Relaxed structures: Al3Sc(111) on MgO(110) (rock salt structure)

The metal film is strained to fit the substrate, and the learned potential PET-MAD placed it. DFT then relaxed the substrate's upper half and the film's two nearest planes, with the rest of the film rigid.

The substrate's slab alone (60 Mg and 60 O atoms), relaxed in r2SCAN+rVV10:
120
Lattice="5.9329 0 0 0 20.9761 0 0 0 27.7572" pbc="T T F"
O 2.964 2.1 5.5
O 5.93 2.1 5.5
O 2.964 6.295 5.5
O 5.93 6.295 5.5
O 2.964 10.49 5.5
O 5.93 10.49 5.5
O 2.964 14.686 5.5
O 5.93 14.686 5.5
O 2.964 18.881 5.5
O 5.93 18.881 5.5
Mg 2.964 0 5.569
Mg 5.93 0 5.569
Mg 2.964 4.195 5.569
Mg 5.93 4.195 5.569
Mg 2.964 8.39 5.569
Mg 5.93 8.39 5.569
Mg 2.964 12.585 5.569
Mg 5.93 12.585 5.569
Mg 2.964 16.781 5.569
Mg 5.93 16.781 5.569
O 1.481 0 6.916
O 4.448 0 6.916
Mg 1.482 2.097 6.87
Mg 4.449 2.097 6.87
O 1.481 4.196 6.916
O 4.448 4.196 6.916
Mg 1.482 6.293 6.87
Mg 4.449 6.293 6.87
O 1.481 8.391 6.916
O 4.448 8.391 6.916
Mg 1.482 10.488 6.87
Mg 4.449 10.488 6.87
O 1.481 12.586 6.916
O 4.448 12.586 6.916
Mg 1.482 14.683 6.87
Mg 4.449 14.683 6.87
O 1.481 16.781 6.916
O 4.448 16.781 6.916
Mg 1.482 18.878 6.87
Mg 4.449 18.878 6.87
Mg 0 0 8.44
Mg 2.966 0 8.44
O 0 2.098 8.44
O 2.966 2.098 8.44
Mg 0 4.195 8.44
Mg 2.966 4.195 8.44
O 0 6.293 8.44
O 2.966 6.293 8.44
Mg 0 8.39 8.44
Mg 2.966 8.39 8.44
O 0 10.488 8.44
O 2.966 10.488 8.44
Mg 0 12.586 8.44
Mg 2.966 12.586 8.44
O 0 14.683 8.44
O 2.966 14.683 8.44
Mg 0 16.781 8.44
Mg 2.966 16.781 8.44
O 0 18.878 8.44
O 2.966 18.878 8.44
O 1.482 0 9.888
O 4.449 0 9.888
Mg 1.482 2.098 9.87
Mg 4.449 2.098 9.87
O 1.482 4.195 9.888
O 4.449 4.195 9.888
Mg 1.482 6.293 9.87
Mg 4.449 6.293 9.87
O 1.482 8.39 9.888
O 4.449 8.39 9.888
Mg 1.482 10.488 9.87
Mg 4.449 10.488 9.87
O 1.482 12.586 9.888
O 4.449 12.586 9.888
Mg 1.482 14.683 9.87
Mg 4.449 14.683 9.87
O 1.482 16.781 9.888
O 4.449 16.781 9.888
Mg 1.482 18.878 9.87
Mg 4.449 18.878 9.87
O 2.965 2.098 11.402
O 5.931 2.098 11.402
O 2.965 6.293 11.402
O 5.931 6.293 11.402
O 2.965 10.488 11.402
O 5.931 10.488 11.402
O 2.965 14.683 11.402
O 5.931 14.683 11.402
O 2.965 18.878 11.402
O 5.931 18.878 11.402
Mg 2.965 0 11.456
Mg 5.931 0 11.456
Mg 2.965 4.195 11.456
Mg 5.931 4.195 11.456
Mg 2.965 8.39 11.456
Mg 5.931 8.39 11.456
Mg 2.965 12.586 11.456
Mg 5.931 12.586 11.456
Mg 2.965 16.781 11.456
Mg 5.931 16.781 11.456
Mg 1.481 2.098 12.739
Mg 4.448 2.098 12.739
Mg 1.481 6.293 12.739
Mg 4.448 6.293 12.739
Mg 1.481 10.488 12.739
Mg 4.448 10.488 12.739
Mg 1.481 14.683 12.739
Mg 4.448 14.683 12.739
Mg 1.481 18.878 12.739
Mg 4.448 18.878 12.739
O 1.481 0 12.82
O 4.448 0 12.82
O 1.481 4.195 12.82
O 4.448 4.195 12.82
O 1.481 8.39 12.82
O 4.448 8.39 12.82
O 1.481 12.586 12.82
O 4.448 12.586 12.82
O 1.481 16.781 12.82
O 4.448 16.781 12.82

The strained film alone (48 Al and 16 Sc atoms), relaxed in r2SCAN+rVV10:
64
Lattice="5.9329 0 0 0 20.9761 0 0 0 27.7572" pbc="T T F"
Al 1.509 0.509 15.081
Al 4.389 0.51 15.081
Al 2.95 3.007 15.087
Al 1.423 5.754 15.081
Al 4.476 5.753 15.081
Al 5.917 8.251 15.087
Al 1.509 10.997 15.081
Al 4.389 10.998 15.081
Al 2.95 13.495 15.087
Al 1.423 16.242 15.081
Al 4.476 16.241 15.081
Al 5.917 18.739 15.087
Sc 5.916 3.097 15.194
Sc 2.95 8.341 15.194
Sc 5.916 13.585 15.194
Sc 2.95 18.829 15.194
Al 1.491 2.194 17.463
Al 4.409 2.193 17.463
Sc 2.95 4.833 17.474
Al 5.916 4.888 17.454
Al 1.442 7.437 17.463
Al 4.458 7.438 17.463
Al 2.95 10.132 17.454
Sc 5.916 10.078 17.474
Al 1.491 12.682 17.463
Al 4.409 12.682 17.463
Sc 2.95 15.322 17.474
Al 5.916 15.376 17.454
Al 1.442 17.926 17.463
Al 4.458 17.926 17.463
Al 2.95 20.62 17.454
Sc 5.916 20.566 17.474
Sc 2.95 1.346 19.824
Al 5.916 1.346 19.824
Al 1.467 3.968 19.824
Al 4.433 3.968 19.824
Al 2.95 6.59 19.824
Sc 5.916 6.59 19.824
Al 1.467 9.212 19.824
Al 4.433 9.212 19.824
Sc 2.95 11.834 19.824
Al 5.916 11.834 19.824
Al 1.467 14.456 19.824
Al 4.433 14.456 19.824
Al 2.95 17.078 19.824
Sc 5.916 17.078 19.824
Al 1.467 19.7 19.824
Al 4.433 19.7 19.824
Al 1.467 0.472 22.179
Al 4.433 0.472 22.179
Al 2.95 3.094 22.179
Sc 5.916 3.094 22.179
Al 1.467 5.716 22.179
Al 4.433 5.716 22.179
Sc 2.95 8.338 22.179
Al 5.916 8.338 22.179
Al 1.467 10.96 22.179
Al 4.433 10.96 22.179
Al 2.95 13.582 22.179
Sc 5.916 13.582 22.179
Al 1.467 16.204 22.179
Al 4.433 16.204 22.179
Sc 2.95 18.826 22.179
Al 5.916 18.826 22.179
